Relaxed structures: R-3m RbTbS2(10-14) on P4mm BaTiO3(210)

1 cell of RbTbS2(10-14) on 1 of BaTiO3(210), with [1-210] along [001]; the film is strained by −0.5% and −0.6% in the plane and +0.4% along its normal. The learned potential PET-MAD placed the film on the substrate, for up to three pairs of terminations. DFT then relaxed up to 6 Å on each side of the interface, with the rest of the substrate held and the rest of the film rigid, and the same atoms of each slab alone.

The interface (11 Ba, 33 O, 7 Rb, 14 S, 7 Tb and 11 Ti atoms), relaxed in r2SCAN+rVV10:
83
Lattice="4.0379 0 0 0 8.891 0 0 0 53.76" pbc="T T F"
O 1.963 1.147 7.302
Ba 4.011 5.435 7.435
O 3.969 2.899 8.091
O 1.975 7.042 8.156
Ti 2.055 2.573 8.279
Ba 0.012 0.02 8.734
O 1.955 4.552 8.889
O 1.974 1.81 9.941
Ti 2.047 6.312 9.866
O 3.962 6.265 9.898
Ba 0.009 3.605 10.836
O 1.954 8.04 10.784
Ti 2.115 0.859 11.702
O 3.939 0.886 11.664
O 1.971 5.321 11.703
O 1.974 2.667 12.573
Ba 0.013 7.113 12.573
O 1.974 0 13.462
Ti 2.087 4.446 13.462
O 3.953 4.446 13.462
Ba 0.013 1.778 14.351
O 1.974 6.224 14.351
O 1.974 3.556 15.24
Ti 2.087 8.002 15.24
O 3.953 8.002 15.24
O 1.974 0.889 16.129
Ba 0.013 5.335 16.129
Ti 2.087 2.667 17.018
O 3.953 2.667 17.018
O 1.974 7.113 17.018
Ba 0.013 0 17.907
O 1.974 4.446 17.907
O 1.974 1.778 18.797
Ti 2.087 6.224 18.797
O 3.953 6.224 18.797
Ba 0.013 3.556 19.686
O 1.974 8.002 19.686
Ti 2.087 0.889 20.575
O 3.953 0.889 20.575
O 1.974 5.335 20.575
O 1.964 2.713 21.505
Ba 0.01 7.168 21.492
O 1.964 0.065 22.274
Ti 2.093 4.503 22.29
O 3.94 4.428 22.422
Ba 4.033 1.714 23.212
O 1.957 6.171 23.219
O 3.954 7.984 24.068
Ti 2.077 7.923 24.248
O 1.982 3.544 24.386
O 1.979 0.915 25.013
Ba 4.033 5.361 25.103
Ti 2.007 2.458 25.835
O 1.978 7.088 25.765
O 3.993 2.649 26.178
Rb 4.003 7.777 27.632
S 1.986 4.75 27.784
S 1.985 1.244 28.442
Tb 4.006 3.085 28.419
S 4.003 3.092 31.126
Rb 1.984 5.723 31.084
Tb 1.984 1.188 31.246
S 4.003 8.235 31.404
S 1.984 1.217 33.989
Rb 4.002 3.802 34.218
Tb 4.002 8.249 34.216
S 1.982 6.389 34.446
S 4.003 8.272 36.997
Rb 1.983 1.967 37.226
Tb 1.983 6.413 37.224
S 4.001 4.553 37.454
S 1.984 6.436 40.005
Rb 4.002 0.131 40.234
Tb 4.002 4.577 40.232
S 1.982 2.717 40.462
S 4.003 4.618 43.024
Tb 1.983 2.783 43.241
Rb 1.986 7.154 43.248
S 4.001 0.877 43.354
Tb 4.001 0.781 45.993
S 1.985 2.69 46.001
S 1.984 7.95 46.43
Rb 4.007 5.293 46.481

The strained slab of R-3m RbTbS2(10-14) alone (7 Rb, 14 S and 7 Tb atoms), relaxed in r2SCAN+rVV10:
28
Lattice="4.0379 0 0 0 8.891 0 0 0 32" pbc="T T F"
Rb 4.006 7.558 6.735
S 1.984 4.909 6.792
S 1.984 1.262 7.211
Tb 4.002 3.173 7.224
S 4.002 3.085 9.861
Tb 1.983 1.169 9.978
Rb 1.983 5.69 9.987
S 4.002 8.222 10.188
S 1.983 1.243 12.762
Rb 4.001 3.828 12.991
Tb 4.001 8.275 12.989
S 1.981 6.415 13.219
S 4.002 8.298 15.77
Rb 1.982 1.993 15.999
Tb 1.982 6.439 15.997
S 4 4.579 16.227
S 1.983 6.462 18.778
Rb 4.001 0.157 19.007
Tb 4.001 4.603 19.005
S 1.981 2.743 19.235
S 4.002 4.644 21.797
Tb 1.982 2.809 22.014
Rb 1.985 7.18 22.02
S 4 0.903 22.127
Tb 4 0.807 24.766
S 1.984 2.716 24.774
S 1.983 7.976 25.203
Rb 4.006 5.319 25.254

The interface (11 Ba, 33 O, 7 Rb, 14 S, 7 Tb and 11 Ti atoms), relaxed in r2SCAN+rVV10:
83
Lattice="4.0379 0 0 0 8.891 0 0 0 53.76" pbc="T T F"
O 3.878 2.6 7.035
Ti 2.057 2.871 7.467
O 1.995 7.292 7.478
Ba 4.03 8.812 8.116
O 1.975 4.438 8.214
O 1.952 1.781 8.869
Ti 2.083 6.333 8.923
O 3.945 6.262 9.149
O 1.95 8.058 10.026
Ba 0.004 3.646 10.056
O 3.93 0.906 10.819
Ti 2.094 0.82 10.957
O 1.968 5.273 10.97
O 1.96 2.625 11.742
Ba 0.011 7.054 11.738
O 1.974 0 12.67
Ti 2.087 4.446 12.67
O 3.953 4.446 12.67
Ba 0.013 1.778 13.559
O 1.974 6.224 13.559
O 1.974 3.556 14.448
Ti 2.087 8.002 14.448
O 3.953 8.002 14.448
O 1.974 0.889 15.337
Ba 0.013 5.335 15.337
Ti 2.087 2.667 16.226
O 3.953 2.667 16.226
O 1.974 7.113 16.226
Ba 0.013 0 17.116
O 1.974 4.446 17.116
O 1.974 1.778 18.005
Ti 2.087 6.224 18.005
O 3.953 6.224 18.005
Ba 0.013 3.556 18.894
O 1.974 8.002 18.894
Ti 2.087 0.889 19.783
O 3.953 0.889 19.783
O 1.974 5.335 19.783
O 1.972 2.69 20.679
Ba 0.013 7.13 20.693
O 1.972 0.043 21.539
Ti 2.122 4.477 21.533
O 3.933 4.453 21.574
Ba 0.015 1.729 22.386
O 1.954 6.209 22.459
O 1.96 3.581 23.345
O 3.955 7.985 23.349
Ti 2.055 7.865 23.382
O 1.937 0.819 24.399
Ba 0.009 5.317 24.73
Ti 2.093 2.667 24.896
O 3.943 2.501 25.01
O 1.974 7.177 25.073
Ba 4.005 8.817 25.881
O 1.929 3.979 26.162
S 3.975 6.058 28.122
Tb 1.953 4.168 28.314
S 3.972 2.163 28.62
Rb 1.962 8.487 28.836
S 1.954 4.17 31.202
Tb 3.973 2.335 31.447
Rb 3.975 6.703 31.501
S 1.954 0.443 31.748
S 3.973 2.361 34.253
Tb 1.954 0.502 34.479
Rb 1.954 4.946 34.481
S 3.972 7.532 34.71
S 1.954 0.525 37.261
Rb 3.973 3.11 37.489
Tb 3.973 7.557 37.487
S 1.953 5.697 37.718
S 3.973 7.58 40.269
Rb 1.954 1.275 40.497
Tb 1.954 5.721 40.495
S 3.972 3.861 40.726
S 1.955 5.761 43.288
Tb 3.972 3.927 43.505
Rb 3.975 8.298 43.511
S 1.952 2.021 43.617
Tb 1.952 1.925 46.257
S 3.974 3.834 46.264
S 3.973 0.203 46.694
Rb 1.959 6.437 46.744
